Relaxed structures: amorphous SiO2/HfO2 with an oxide layer of 50% Bi and 50% Na

Each slab has the added oxide between SiO2 below and HfO2 above. Learned potentials melted, quenched and relaxed it. DFT then relaxed only its middle, for up to 12 steps.

A slab (Bi4Hf24Na4O104Si24), relaxed in r2SCAN:
160
Lattice="10.5 0 0 0 10.5 0 0 0 29" pbc="T T F"
O 1.71 0.561 5.279
O 2.025 3.406 5.406
O 8.828 3.955 5.718
O 2.77 6.049 5.669
O 9.518 6.581 5.659
O 4.935 7.755 5.782
O 2.35 8.626 5.787
O 10.242 9.147 5.753
Si 1.447 2 6
O 10.325 1.927 6.123
Si 1.227 9.735 6.122
O 7.623 1.511 6.227
Si 3.375 7.465 6.237
O 7.717 8.217 6.333
Si 2.111 4.739 6.383
Si 9.323 7.994 6.441
Si 8.882 2.516 6.495
Si 9.522 5.212 6.501
Si 6.15 8.318 6.753
O 5.924 9.937 6.846
O 0.576 4.932 6.881
Si 6.875 0.625 7.394
O 2.175 1.933 7.457
O 3.033 4.495 7.678
O 1.116 10.161 7.712
O 8.635 5.38 7.869
O 3.365 7.484 7.862
O 9.944 7.774 7.947
O 8.842 2.826 8.092
O 5.944 7.46 8.133
O 8.086 10.448 8.239
O 5.98 1.523 8.386
Si 1.67 0.915 8.609
Si 8.258 4.146 8.844
Si 4.543 7.228 8.952
O 6.67 3.954 9.067
Si 2.761 4.864 9.238
O 2.943 0.393 9.511
Si 10.03 8.256 9.534
O 0.848 1.744 9.745
Si 6.36 2.379 9.747
O 1.231 5.292 9.713
O 4.033 5.835 9.664
Si 8.081 10.492 9.857
O 1.083 8.098 10.025
O 4.571 8.435 9.992
O 2.94 3.502 10.088
O 9.57 9.798 10.054
O 9.17 4.357 10.173
O 7.768 1.528 10.278
O 9.123 7.345 10.538
O 6.978 9.511 10.556
Si 1.803 2.605 10.797
Si 0.086 4.775 10.816
O 5.352 2.482 10.901
Si 3.189 0.303 11.124
Si 5.523 9.116 11.12
O 0.738 3.489 11.589
Si 1.604 8.251 11.569
O 4.665 10.407 11.568
Na 4.639 4.303 11.66
O 2.598 1.66 11.818
O 2.1 9.771 11.75
O 2.81 7.271 11.982
Na 0.004 0.343 12.078
O 10.339 5.732 12.071
Si 9.487 7.132 12.157
O 5.501 8.001 12.288
O 0.259 8.182 12.499
Si 4.161 7.265 12.962
O 4.53 5.753 13.292
O 8.414 7.194 13.284
O 9.386 0.268 13.859
O 6.58 0.065 13.999
Na 6.8 5.746 14.32
O 3.862 8.113 14.305
Si 8.054 0.396 14.668
Na 9.669 8.53 14.821
Bi 5.834 8.889 15.159
O 7.814 1.905 15.335
Bi 9.703 3.473 15.379
Bi 2.844 5.797 15.356
O 8.183 4.769 15.849
Bi 5.73 1.977 15.893
O 1.024 4.665 15.915
O 8.041 9.801 15.914
O 4.449 4.7 15.958
O 4.661 10.349 16.024
O 9.802 3.368 17.514
O 6.214 3.432 17.583
O 2.751 6.081 17.616
O 6.33 0.888 17.688
O 9.891 8.701 17.69
O 2.707 8.776 17.731
O 6.215 8.807 17.714
O 9.829 0.689 17.793
O 6.289 5.997 17.794
O 2.699 0.773 17.866
O 2.785 3.569 17.859
Hf 7.986 4.793 17.936
O 9.768 5.903 17.873
Hf 1.02 4.67 18.037
Hf 4.54 4.688 18.036
Hf 8.109 9.907 17.985
Hf 4.405 9.96 18.076
Hf 1.027 9.929 18.227
Hf 6.306 2.134 19.323
Hf 9.741 2.068 19.259
Hf 2.769 2.155 19.312
Hf 9.778 7.328 19.282
Hf 2.77 7.361 19.279
Hf 6.267 7.38 19.272
O 8.04 3.275 19.37
O 8.045 8.479 19.433
O 0.927 3.217 19.486
O 4.592 3.237 19.53
O 4.494 8.481 19.521
O 1.028 8.496 19.637
O 4.574 0.717 19.709
O 7.999 0.706 19.694
O 1.102 5.957 19.696
O 4.465 5.97 19.692
O 8 5.985 19.725
O 0.99 0.715 19.788
O 2.767 1.856 21.41
O 6.268 1.863 21.415
O 9.761 1.859 21.404
O 2.776 7.104 21.405
O 6.283 7.111 21.409
O 9.766 7.106 21.4
O 2.772 4.577 21.605
O 6.271 4.583 21.612
O 9.771 4.577 21.601
O 2.774 9.829 21.597
O 6.272 9.833 21.604
O 9.769 9.832 21.594
Hf 1.02 0.444 21.883
Hf 4.523 0.447 21.895
Hf 8.02 0.451 21.889
Hf 1.021 5.69 21.887
Hf 4.523 5.695 21.894
Hf 8.025 5.699 21.891
Hf 2.768 3.106 22.997
Hf 6.269 3.113 23.001
Hf 9.768 3.107 22.993
Hf 2.774 8.358 22.988
Hf 6.277 8.361 22.994
Hf 9.772 8.359 22.983
O 1.013 1.81 23.358
O 4.515 1.813 23.371
O 8.021 1.817 23.367
O 1.019 4.253 23.421
O 4.516 4.256 23.425
O 8.022 4.261 23.422
O 1.022 7.062 23.353
O 4.527 7.063 23.364
O 8.032 7.067 23.366
O 1.023 9.504 23.408
O 4.522 9.504 23.418
O 8.025 9.511 23.415

A slab (Bi4Hf24Na4O104Si24), relaxed in r2SCAN:
160
Lattice="10.5 0 0 0 10.5 0 0 0 29" pbc="T T F"
O 8.546 9.016 5.131
O 9.991 1.163 5.328
O 8.214 6.169 5.361
O 1.482 3.083 5.757
O 9.409 3.753 5.774
Si 7.879 7.685 5.895
Si 9.007 10.452 5.883
O 6.736 4.058 5.957
O 2.165 5.665 6.04
O 7.59 0.715 6.1
Si 10.462 2.546 6.117
O 6.249 7.796 6.05
Si 8.198 4.75 6.204
O 3.49 7.952 6.344
O 4.088 3.887 6.377
Si 2.477 4.132 6.525
O 5.176 10.099 6.566
Si 4.969 8.501 6.788
Si 2.273 7.023 6.938
Si 5.566 3.624 7.006
O 0.841 7.789 6.987
Si 6.334 0.602 7.118
O 9.816 9.944 7.208
O 5.664 2.043 7.318
O 8.616 7.689 7.333
O 10.492 2.224 7.7
Si 10.016 8.405 7.709
O 8.33 4.993 7.821
O 2.137 4.033 8.11
O 5.89 4.426 8.404
O 4.992 8.235 8.377
O 6.987 0.029 8.483
O 2.608 6.528 8.463
Si 7.31 4.896 9.085
Si 0.363 2.545 9.295
Si 2.017 5.096 9.327
O 10.206 8.194 9.273
O 2.873 9.666 9.526
Si 4.328 8.91 9.701
O 1.484 1.417 9.779
O 0.628 4.145 9.789
O 7.324 6.259 9.973
O 7.71 3.761 10.111
Si 6.948 10.456 10.083
O 9.587 2.017 10.156
O 5.46 9.887 10.382
Si 1.861 0.018 10.53
O 8.278 9.629 10.505
O 2.791 5.257 10.713
Si 9.653 8.8 10.656
O 7.09 1.368 10.828
O 4.135 7.725 10.755
Si 8.25 2.493 10.904
O 0.486 9.692 11.098
Si 7.691 6.673 11.518
O 9.136 7.511 11.548
O 2.743 0.262 11.857
O 6.454 7.542 12.091
Si 4.838 7.663 12.208
O 4.1 3.738 12.337
Si 3.162 5.077 12.321
O 8.51 2.867 12.447
O 7.877 5.391 12.462
O 4.117 6.351 12.84
O 4.55 9.072 12.954
Si 3.801 0.02 13.085
O 4.811 1.295 13.164
O 1.9 4.971 13.278
Si 7.817 4.026 13.395
Si 4.789 2.9 13.556
Na 10.235 5.935 13.612
O 6.309 3.476 13.718
Na 1.118 8.83 14.034
O 2.905 10.369 14.399
O 8.716 4.317 14.657
O 9.765 7.924 14.733
O 3.92 3.112 14.906
Bi 1.787 3.104 15.001
Bi 8.729 9.377 15.683
O 7.179 8.075 16.018
Na 8.698 6.263 16.137
Bi 3.262 6.6 16.168
O 1.775 8.291 16.247
Na 8.842 2.914 16.273
O 1.479 4.682 16.28
O 1.596 1.19 16.363
O 4.413 8.427 16.449
Hf 2.926 9.981 16.392
O 9.757 9.375 17.623
O 4.23 0.178 17.717
Hf 6.106 8.04 17.723
O 4.868 6.199 17.809
O 10.285 3.023 17.96
O 10.216 6.419 18.016
O 4.957 3.242 18.117
O 7.629 3.333 18.065
O 7.414 6.425 18.14
O 2.3 6.508 18.104
Bi 6.104 1.322 18.194
O 7.123 9.753 18.169
O 2.277 3.061 18.289
Hf 0.825 8.141 18.347
O 1.919 9.947 18.282
Hf 1.083 1.428 18.353
Hf 0.965 4.721 18.391
Hf 6.208 4.759 18.6
O 4.708 8.35 19.37
O 9.934 1.04 19.473
Hf 8.885 2.947 19.604
Hf 8.647 9.838 19.56
Hf 3.55 10.046 19.647
Hf 3.682 3.066 19.706
Hf 8.831 6.492 19.672
Hf 3.649 6.563 19.686
O 4.782 1.244 19.914
O 10.001 4.693 19.853
O 10.014 8.244 19.872
O 7.519 1.268 20.038
O 2.239 1.266 20.09
O 2.245 4.845 20.07
O 4.801 4.864 20.067
O 7.511 8.147 20.143
O 2.232 8.183 20.081
O 7.499 4.753 20.171
O 3.393 2.994 21.765
O 8.644 2.995 21.771
O 3.395 6.492 21.763
O 8.646 6.491 21.77
O 3.395 9.99 21.763
O 8.647 9.992 21.771
O 0.865 2.996 21.96
O 6.118 2.998 21.963
O 0.868 6.496 21.961
O 6.12 6.498 21.964
O 0.867 9.997 21.962
O 6.119 9.999 21.962
Hf 1.981 1.248 22.247
Hf 1.982 4.746 22.248
Hf 1.983 8.246 22.248
Hf 7.233 1.248 22.254
Hf 7.234 4.747 22.256
Hf 7.235 8.248 22.255
Hf 4.646 2.996 23.349
Hf 4.646 6.496 23.349
Hf 4.646 9.996 23.348
Hf 9.899 2.996 23.354
Hf 9.899 6.496 23.354
Hf 9.899 9.996 23.355
O 3.351 1.245 23.718
O 8.603 1.248 23.727
O 3.353 4.748 23.719
O 8.604 4.748 23.73
O 3.353 8.244 23.721
O 8.605 8.244 23.728
O 0.544 1.247 23.776
O 5.792 1.247 23.776
O 0.546 4.745 23.774
O 5.793 4.746 23.777
O 0.545 8.247 23.774
O 5.793 8.249 23.776

A slab (Bi4Hf24Na4O104Si24), relaxed in r2SCAN:
160
Lattice="10.5 0 0 0 10.5 0 0 0 29" pbc="T T F"
O 1.194 2.421 5.241
O 9.444 0.815 5.6
O 1.853 4.984 5.623
O 3.773 2.955 5.666
O 1.628 7.661 5.718
O 3.962 6.274 5.945
O 5.391 8.342 5.875
O 7.312 9.922 5.899
O 5.031 0.62 6.015
Si 2.246 3.444 5.958
O 1.341 10.381 6.019
Si 0.433 1.247 6.062
O 9.752 8.802 6.189
Si 2.404 6.354 6.314
O 6.418 5.698 6.446
Si 0.856 8.887 6.457
Si 5.823 9.786 6.488
Si 8.786 10.09 6.452
Si 4.861 2.137 6.573
O 6.269 3.005 6.585
Si 5.295 6.881 6.588
Si 6.443 4.4 7.438
O 0.125 1.775 7.566
O 2.088 3.343 7.557
O 2.34 6.485 7.943
O 4.353 1.982 8.124
O 1.108 8.76 8.055
O 5.719 9.681 8.117
O 8.699 10.322 8.068
O 5.27 7.155 8.19
O 5.158 4.375 8.433
Si 0.986 2.712 8.546
O 7.704 4.504 8.469
Si 1.553 7.498 8.956
Si 5.941 8.342 9.046
O 0.121 3.906 9.193
Si 4.834 3.015 9.275
O 7.514 8.316 9.387
Si 8.529 9.648 9.536
Si 8.96 4.138 9.562
O 1.641 2.048 9.869
O 2.597 8.338 9.923
O 6.071 2.299 10.009
O 0.766 6.512 9.962
O 8.596 2.737 10.313
O 9.785 8.975 10.269
O 7.75 0.249 10.434
O 3.772 3.425 10.393
O 5.15 8.158 10.464
O 8.878 5.351 10.61
Si 7.376 1.786 10.838
Si 3.652 7.901 11.049
Si 2.393 2.884 11.07
Si 1.47 5.884 11.321
O 1.593 4.29 11.475
O 3.047 6.407 11.466
Bi 9.154 7.207 11.52
O 7.03 1.83 12.4
O 2.651 2.064 12.375
O 3.712 8.729 12.44
O 0.501 6.473 12.477
Na 4.751 1.531 12.837
Na 0.991 1.244 13.522
Na 2.972 5.14 13.584
O 7.995 6.81 13.824
O 6.036 8.849 13.847
Si 4.382 8.488 13.904
O 4.292 6.938 14.357
Bi 7.709 2.542 14.533
Si 7.432 8.196 14.468
O 8.634 9.299 14.522
O 10.152 2.473 14.901
O 5.429 2.606 14.899
O 3.638 9.51 14.902
O 0.647 10.147 15.206
O 3.01 1.663 15.317
Bi 9.653 5.726 15.27
O 3.554 4.36 15.616
O 10.36 7.672 15.598
Si 9.886 9.209 15.623
Si 4.08 2.795 15.745
Bi 5.579 5.821 15.747
O 7.589 0.985 15.883
O 7.854 4.495 15.919
Na 5.673 10.229 15.872
O 6.986 7.756 15.984
Hf 2.369 -0.001 16.255
Si 0.202 2.639 16.378
O 0.999 4.031 16.637
O 9.232 9.521 17.139
O 1.092 1.548 17.245
O 4.096 2.776 17.397
O 4.113 6.296 17.439
O 9.409 2.674 17.477
O 9.242 6.084 17.504
O 3.892 9.576 17.523
O 1.388 9.272 17.621
Hf 2.77 4.563 17.696
O 6.709 6.032 17.8
O 1.603 6.252 17.826
Hf 7.896 0.872 17.863
O 6.809 2.642 17.876
O 6.732 9.647 17.87
Hf 8.008 4.325 18.041
Hf 7.885 7.861 17.966
Hf 2.821 7.898 18.165
O 9.43 0.76 19.209
Hf 0.281 2.425 19.229
Hf 5.263 2.608 19.233
Hf 0.09 6.097 19.169
Hf 0.19 9.64 19.202
O 4.165 4.447 19.282
Hf 5.357 6.109 19.312
O 9.497 7.899 19.258
Hf 5.215 9.8 19.267
O 4.215 0.958 19.436
O 1.552 4.116 19.432
O 9.51 4.347 19.413
O 4.244 7.892 19.551
O 6.72 0.876 19.681
O 6.718 4.407 19.721
O 6.803 7.755 19.671
O 1.508 7.887 19.746
O 1.392 0.807 19.759
O 0.339 2.591 21.344
O 5.589 2.59 21.346
O 0.338 6.093 21.343
O 5.588 6.092 21.344
O 0.338 9.593 21.342
O 5.588 9.59 21.343
O 2.867 2.584 21.54
O 8.116 2.585 21.541
O 2.866 6.082 21.54
O 8.117 6.083 21.542
O 2.866 9.584 21.54
O 8.116 9.584 21.539
Hf 1.753 0.834 21.829
Hf 7.003 0.833 21.828
Hf 1.754 4.334 21.828
Hf 7.004 4.335 21.829
Hf 1.754 7.834 21.826
Hf 7.004 7.834 21.828
Hf 4.339 2.583 22.93
Hf 9.59 2.584 22.93
Hf 4.339 6.083 22.929
Hf 9.59 6.084 22.928
Hf 4.339 9.582 22.928
Hf 9.589 9.584 22.928
O 0.385 0.839 23.302
O 5.635 0.835 23.3
O 0.385 4.339 23.298
O 5.634 4.338 23.301
O 0.385 7.839 23.299
O 5.634 7.838 23.301
O 3.194 0.833 23.354
O 8.444 0.834 23.352
O 3.193 4.332 23.354
O 8.444 4.334 23.357
O 3.194 7.832 23.352
O 8.445 7.834 23.354

A slab (Bi4Hf24Na4O104Si24), relaxed in r2SCAN:
160
Lattice="10.5 0 0 0 10.5 0 0 0 29" pbc="T T F"
O 4.05 3.231 5.288
O 6.595 4.036 5.361
O 1.349 4.02 5.541
O 7.47 6.649 5.551
O 6.12 1.372 5.698
O 5.039 7.69 5.706
O 3.249 5.728 5.771
Si 5.555 2.891 5.873
O 6.96 9.418 5.908
Si 2.902 4.169 6.021
O 9.084 4.483 5.96
Si 7.578 5.099 6.125
Si 6.583 7.89 6.188
O 8.576 0.774 6.38
Si 0.034 3.964 6.525
Si 3.808 7.034 6.535
Si 7.029 0.372 6.634
O 2.605 8.134 6.645
O 0.008 2.388 6.913
O 0.534 10.145 6.877
Si 9.966 0.881 7.19
O 5.448 2.96 7.479
Si 1.488 8.949 7.531
O 2.979 3.756 7.612
O 0.316 5.029 7.717
O 6.995 5.216 7.661
O 6.71 7.757 7.812
O 4.504 6.445 7.909
O 0.514 7.755 8.087
O 6.599 0.377 8.258
Si 4.164 3.02 8.436
Si 6.077 6.374 8.379
O 2.411 9.719 8.616
O 9.461 0.794 8.719
Si 0.559 6.25 8.728
O 3.743 1.508 8.845
Si 2.638 0.525 9.532
O 1.968 6.051 9.539
Si 6.87 10.18 9.737
O 1.183 1.194 9.752
O 4.716 3.701 9.83
O 9.898 6.596 9.817
O 5.803 6.112 9.915
Si 10.319 0.312 10.008
O 8.077 9.125 9.951
O 10.486 9.222 10.097
O 5.543 9.447 10.369
Si 9.224 7.98 10.534
O 7.136 1.002 10.692
Si 5.097 4.945 10.789
O 3.546 7.835 10.865
O 3.035 0.149 11.048
Si 2.62 6.507 10.954
O 7.952 6.926 11.068
O 9.671 0.948 11.368
O 3.661 5.35 11.443
Si 4.826 8.588 11.547
Si 8.187 1.294 11.869
O 6.197 4.967 12.004
O 1.455 6.621 12.072
O 9.744 8.174 12.126
Si 6.987 6.438 12.228
O 5.822 7.596 12.354
Si 2.807 10.172 12.585
O 8.159 2.725 12.7
O 4.26 9.456 12.824
Si 0.629 7.788 12.878
O 1.632 9.087 12.868
Na 9.446 4.625 12.976
O 7.74 0.481 13.25
Bi 2.573 2.981 13.2
Na 7.912 8.847 13.387
O 2.48 0.892 13.557
O 7.782 6.432 13.624
O 0.73 3.495 13.934
Si 7.654 1.918 14.127
O 0.181 7.34 14.34
O 6.152 2.276 14.507
O 3.501 3.235 14.998
Bi 0.193 10.13 15.2
O 8.724 1.963 15.316
O 9.234 4.883 15.441
Hf 8.852 6.834 15.393
Bi 5.439 3.929 15.644
O 8.82 8.944 15.576
Hf 10.397 3.286 15.795
Na 5.51 8.946 15.929
O 0.838 1.511 16.003
O 7.103 7.264 16.446
O 1.627 9.537 16.589
Bi 2.723 1.619 17.184
O 1.374 3.774 17.227
O 6.603 2.996 17.261
O 9.449 7.012 17.44
O 6.834 10.397 17.414
O 4.159 3.704 17.456
O 4.11 10.048 17.49
O 9.364 3.124 17.602
O 1.589 6.781 17.614
O 4.117 6.832 17.561
O 9.434 10.443 17.555
Na 8.098 5.005 17.671
Hf 8.12 8.7 17.654
Hf 8.003 1.561 17.846
Hf 2.771 8.471 17.93
Hf 2.73 5.174 18.011
O 1.296 1.514 18.845
O 6.434 5.119 19.041
O 6.528 8.454 18.98
Hf 5.388 10.358 19.032
Hf 5.447 3.31 19.076
Hf 0.132 3.416 19.132
Hf 0.095 6.816 19.076
Hf 5.414 6.783 19.154
Hf 0.117 10.392 19.172
O 6.647 1.591 19.35
O 1.291 8.711 19.267
O 4.113 1.609 19.417
O 1.361 5.053 19.455
O 9.388 5.093 19.549
O 9.24 8.613 19.498
O 9.298 1.58 19.599
O 3.976 5.096 19.615
O 4.022 8.591 19.601
O 5.174 3.347 21.223
O 10.424 3.348 21.218
O 5.172 6.845 21.216
O 10.421 6.846 21.211
O 5.177 10.35 21.222
O 10.425 10.351 21.215
O 2.644 3.348 21.417
O 7.893 3.345 21.415
O 2.641 6.848 21.406
O 7.892 6.847 21.405
O 2.647 10.35 21.416
O 7.894 10.346 21.413
Hf 3.761 1.599 21.707
Hf 9.01 1.597 21.7
Hf 3.758 5.099 21.701
Hf 9.008 5.097 21.694
Hf 3.758 8.597 21.698
Hf 9.008 8.596 21.692
Hf 1.169 3.347 22.806
Hf 6.422 3.346 22.808
Hf 1.169 6.847 22.798
Hf 6.421 6.845 22.801
Hf 1.171 10.346 22.803
Hf 6.422 10.344 22.807
O 2.315 1.598 23.23
O 5.124 1.6 23.186
O 7.566 1.594 23.227
O 10.372 1.599 23.178
O 2.313 5.1 23.224
O 5.122 5.1 23.178
O 7.566 5.098 23.222
O 10.371 5.102 23.174
O 2.316 8.594 23.223
O 5.124 8.595 23.173
O 7.567 8.593 23.223
O 10.373 8.598 23.168

A slab (Bi4Hf24Na4O104Si24), relaxed in r2SCAN:
160
Lattice="10.5 0 0 0 10.5 0 0 0 29" pbc="T T F"
O 5.556 5.339 5.325
O 2.915 6.08 5.352
O 4.749 7.971 5.446
O 3.831 10.454 5.365
O 6.627 9.704 5.468
O 1.243 9.675 5.599
Si 4.431 6.442 5.831
O 7.293 3.114 5.877
O 9.223 9.119 5.867
Si 5.069 9.499 5.904
O 1.045 4.351 5.986
O 0.517 7.113 5.984
Si 2.395 0.167 6.163
O 1.891 1.73 6.218
Si 1.555 5.878 6.242
O 9.864 2.401 6.289
Si 6.113 4.17 6.324
Si 0.204 8.68 6.376
Si 7.862 9.688 6.545
Si 0.844 2.901 6.722
O 4.822 3.277 6.796
Si 8.362 2.306 6.855
O 8.015 0.734 7.034
O 4.457 6.346 7.445
O 5.171 9.845 7.503
O 2.683 10.059 7.65
O 6.718 4.893 7.662
O 1.917 5.953 7.823
O 7.599 8.615 7.76
O 0.293 8.938 7.983
O 8.348 3.036 8.326
O 0.941 3.118 8.336
Si 4.509 2.993 8.376
Si 3.371 5.82 8.508
Si 4.021 10.445 8.485
O 3.85 1.557 8.575
Si 7.117 3.914 8.906
O 3.652 4.265 8.925
O 5.88 2.931 9.238
Si 7.705 8.785 9.376
Si 0.186 8.748 9.547
O 0.454 7.179 9.796
Si 0.874 3.126 9.946
O 9.183 9.128 9.93
O 4.064 9.739 9.936
O 6.851 10.076 9.89
O 3.018 6.508 9.98
O 7.289 7.369 10.007
O 7.501 4.764 10.203
O 1.166 9.772 10.313
O 9.918 2.764 10.515
O 1.266 4.615 10.474
O 1.841 1.937 10.552
Si 1.492 6.224 10.575
Si 7.5 6.145 11.043
Si 1.454 0.525 11.302
Si 6.995 0.207 11.395
O 7.929 1.512 11.549
Si 4.205 9.816 11.559
O 8.917 6.162 11.839
O 5.425 0.383 11.901
Si 9.446 2.053 11.905
O 6.19 6.194 11.993
O 2.818 0.037 12.111
O 1.128 6.608 12.126
O 0.095 0.838 12.155
O 4.534 8.375 12.258
O 7.701 9.571 12.274
Si 10.124 6.511 12.891
Si 5.305 7.09 13.041
O 9.485 3.052 13.115
Na 2.201 4.764 13.658
O 9.647 7.865 13.652
O 4.307 6.134 13.88
O 10.497 5.422 14.021
Na 4.238 1.474 14.124
O 6.396 7.72 14.082
Hf 7.955 9.01 14.074
O 6.543 10.259 15.035
Hf 9.474 3.73 15.059
O 8.059 2.294 15.203
O 3.498 3.491 15.228
O 9.031 10.072 15.343
O 0.808 3.138 15.498
O 3.551 10.418 15.523
Bi 5.157 4.738 15.586
O 8.596 5.613 15.754
Bi 0.413 0.31 15.928
Bi 4.961 9.038 15.877
Bi 10.404 6.916 16.105
Hf 7.497 1.058 16.557
Hf 2.223 3.803 16.894
O 6.03 2.523 17.127
O 3.855 5.326 17.104
O 9.086 3.636 17.164
O 1.148 5.492 17.233
O 0.396 9.075 17.172
O 9.54 0.928 17.432
Na 4.05 0.952 17.454
O 5.91 10.131 17.481
O 6.278 6.136 17.64
Hf 8.087 5.354 17.757
O 0.881 2.775 18.147
O 9.53 6.651 18.111
O 3.359 2.85 18.363
O 2.087 0.186 18.661
O 7.624 1.399 18.857
Hf 9.373 2.687 18.893
Hf 4.647 6.18 18.892
Hf 10.153 9.748 18.912
O 8.261 9.226 18.95
Hf 6.026 2.746 19.127
O 2.719 6.663 19.114
O 7.71 3.979 19.221
Hf 0.795 6.192 19.274
Hf 6.447 9.782 19.366
Hf 2.005 1.916 19.511
O 5.22 8.095 19.677
O 5.214 0.964 19.837
O 10.423 4.447 19.846
O 5.052 4.482 19.819
Na 2.759 8.896 19.772
O 10.385 1.084 19.892
O 0.251 8.061 19.862
O 1.268 2.713 21.486
O 6.518 2.713 21.484
O 1.27 6.214 21.488
O 6.519 6.215 21.486
O 1.272 9.708 21.491
O 6.52 9.711 21.487
O 3.992 2.721 21.68
O 9.241 2.712 21.678
O 3.99 6.224 21.682
O 9.242 6.216 21.682
O 3.992 9.719 21.681
O 9.243 9.713 21.681
Hf 5.107 0.969 21.968
Hf 10.357 0.964 21.969
Hf 5.106 4.472 21.968
Hf 10.357 4.465 21.969
Hf 5.109 7.97 21.97
Hf 10.361 7.965 21.973
Hf 2.521 2.72 23.07
Hf 7.769 2.713 23.069
Hf 2.521 6.22 23.074
Hf 7.772 6.214 23.071
Hf 2.524 9.718 23.075
Hf 7.773 9.713 23.071
O 1.226 0.97 23.444
O 6.474 0.968 23.443
O 1.225 4.47 23.444
O 6.475 4.468 23.442
O 1.23 7.964 23.449
O 6.48 7.965 23.444
O 3.667 0.971 23.493
O 8.917 0.963 23.493
O 3.668 4.471 23.494
O 8.917 4.462 23.492
O 3.673 7.972 23.501
O 8.921 7.965 23.499

A slab (Bi4Hf24Na4O104Si24), relaxed in r2SCAN:
160
Lattice="10.5 0 0 0 10.5 0 0 0 29" pbc="T T F"
O 7.792 6.409 5.34
O 5.131 6.697 5.448
O 9.318 0.576 5.454
O 4.4 3.028 5.53
O 6.5 4.325 5.493
O 0.735 9.336 5.478
O 9.634 3.344 5.624
O 1.735 3.892 5.715
O 2.828 7.731 5.737
O 7.236 1.981 5.779
O 10.344 5.91 5.831
Si 6.416 5.857 5.915
Si 8.843 1.992 6.114
Si 5.953 2.95 6.095
O 9.013 8.357 6.093
Si 0.259 4.372 6.234
Si 9.833 9.723 6.19
Si 9.035 6.769 6.295
Si 2.049 9.017 6.335
Si 3.193 3.701 6.443
O 2.794 10.474 6.443
Si 3.943 6.858 6.551
O 3.531 5.275 6.924
O 6.294 5.914 7.544
O 3.059 2.506 7.566
O 9.304 1.963 7.683
O 5.747 2.725 7.684
Si 2.815 0.906 7.795
O 4.352 7.884 7.787
O 1.593 8.544 7.818
O 9.842 10.011 7.79
O 0.318 4.396 7.862
O 8.743 6.346 7.868
Si 10.226 0.905 8.517
O 1.346 0.961 8.486
Si 7.461 5.685 8.646
O 3.918 0.04 8.68
O 7.516 4.09 8.963
Si 4.286 8.96 9.017
Si 6.474 2.882 9.113
O 1.492 6.281 9.092
O 7.16 1.438 9.302
Si 1.642 7.859 9.264
Si 0.612 4.945 9.383
O 5.727 8.983 9.733
O 3.069 8.341 9.931
O 9.589 0.928 10.05
O 9.663 5.154 10.084
O 7.358 6.391 10.065
O 0.478 8.388 10.201
O 8.439 8.772 10.177
O 1.44 4.131 10.52
Si 8.053 1.123 10.61
O 5.818 3.298 10.552
Si 6.949 8.966 10.788
Si 8.555 5.822 11.056
Si 9.694 8.442 11.185
O 7.176 10.477 11.417
O 7.933 2.328 11.682
O 9.33 6.981 11.841
Si 6.817 3.508 11.882
O 7.762 4.822 12.014
O 6.704 7.974 12.006
Si 1.838 4.57 12.085
O 1.818 6.192 12.225
O 3.364 4.052 12.325
O 10.104 9.375 12.381
Bi 2.233 8.198 12.722
O 4.356 8.658 12.702
O 5.087 6.052 12.875
O 5.774 3.514 13.114
Si 5.527 7.596 13.076
Na 5.234 0.402 13.217
O 0.886 3.872 13.204
Si 4.505 4.591 13.376
Bi 9.797 0.571 13.771
O 8.524 3.292 14.233
O 1.231 0.142 14.397
O 6.22 7.854 14.515
Na 2.429 2.637 14.735
Bi 10.011 4.655 14.786
O 2.557 7.949 14.777
O 3.83 0.631 14.923
O 3.999 4.601 14.86
O 8.83 9.692 15.115
O 6.662 0.754 15.426
Hf 2.53 9.745 15.606
O 9.777 1.606 15.844
Hf 6.993 9.215 15.837
Hf 7.708 2.496 15.856
Na 2.608 5.981 16.216
O 0.775 3.893 16.313
Bi 6.083 5.822 16.515
O 5.075 9.442 16.485
Hf 4.764 1.276 16.624
O 5.842 2.952 16.553
O 8.256 4.33 16.683
O 0.583 9.123 16.691
O 7.549 7.474 16.845
Hf 9.685 0.036 17.021
O 2.925 2.05 17.065
O 4.548 6.926 17.525
O 2.842 9.701 17.619
Hf 1.221 2.634 17.814
O 7.924 9.853 17.841
O 8.247 1.924 17.854
O 1.338 6.757 18.12
O 0.496 0.765 18.312
Hf 4.572 8.761 18.36
O 5.379 0.485 18.469
Hf 1.219 8.721 18.548
O 6.782 5.619 18.605
Hf 8.155 4.047 18.651
Hf 8.039 7.433 18.807
O 9.316 5.806 18.906
O 2.19 4.017 18.972
Hf 7.141 0.923 19.151
O 10.085 3.481 19.28
Na 4.467 5.351 19.291
Hf 0.743 5.407 19.374
O 6.322 8.375 19.441
O 9.815 8.414 19.384
O 6.603 2.884 19.485
O 2.957 8.302 19.537
O 1.074 1.629 21.083
O 4.571 1.63 21.083
O 8.072 1.631 21.084
O 1.073 6.881 21.075
O 4.574 6.882 21.075
O 8.075 6.882 21.076
O 1.074 4.156 21.273
O 4.57 4.156 21.27
O 8.072 4.158 21.272
O 1.073 9.408 21.272
O 4.578 9.409 21.271
O 8.077 9.41 21.269
Hf 2.822 3.039 21.565
Hf 6.321 3.042 21.562
Hf 9.822 3.041 21.564
Hf 2.826 8.293 21.555
Hf 6.327 8.293 21.556
Hf 9.824 8.293 21.558
Hf 1.074 0.376 22.666
Hf 4.576 0.376 22.665
Hf 8.075 0.377 22.666
Hf 1.075 5.629 22.66
Hf 4.573 5.629 22.658
Hf 8.073 5.629 22.66
O 2.821 1.669 23.041
O 6.319 1.674 23.038
O 9.825 1.672 23.038
O 2.822 6.922 23.028
O 6.324 6.924 23.03
O 9.826 6.922 23.032
O 2.824 4.479 23.09
O 6.321 4.484 23.084
O 9.822 4.481 23.087
O 2.826 9.727 23.085
O 6.328 9.73 23.087
O 9.822 9.728 23.09
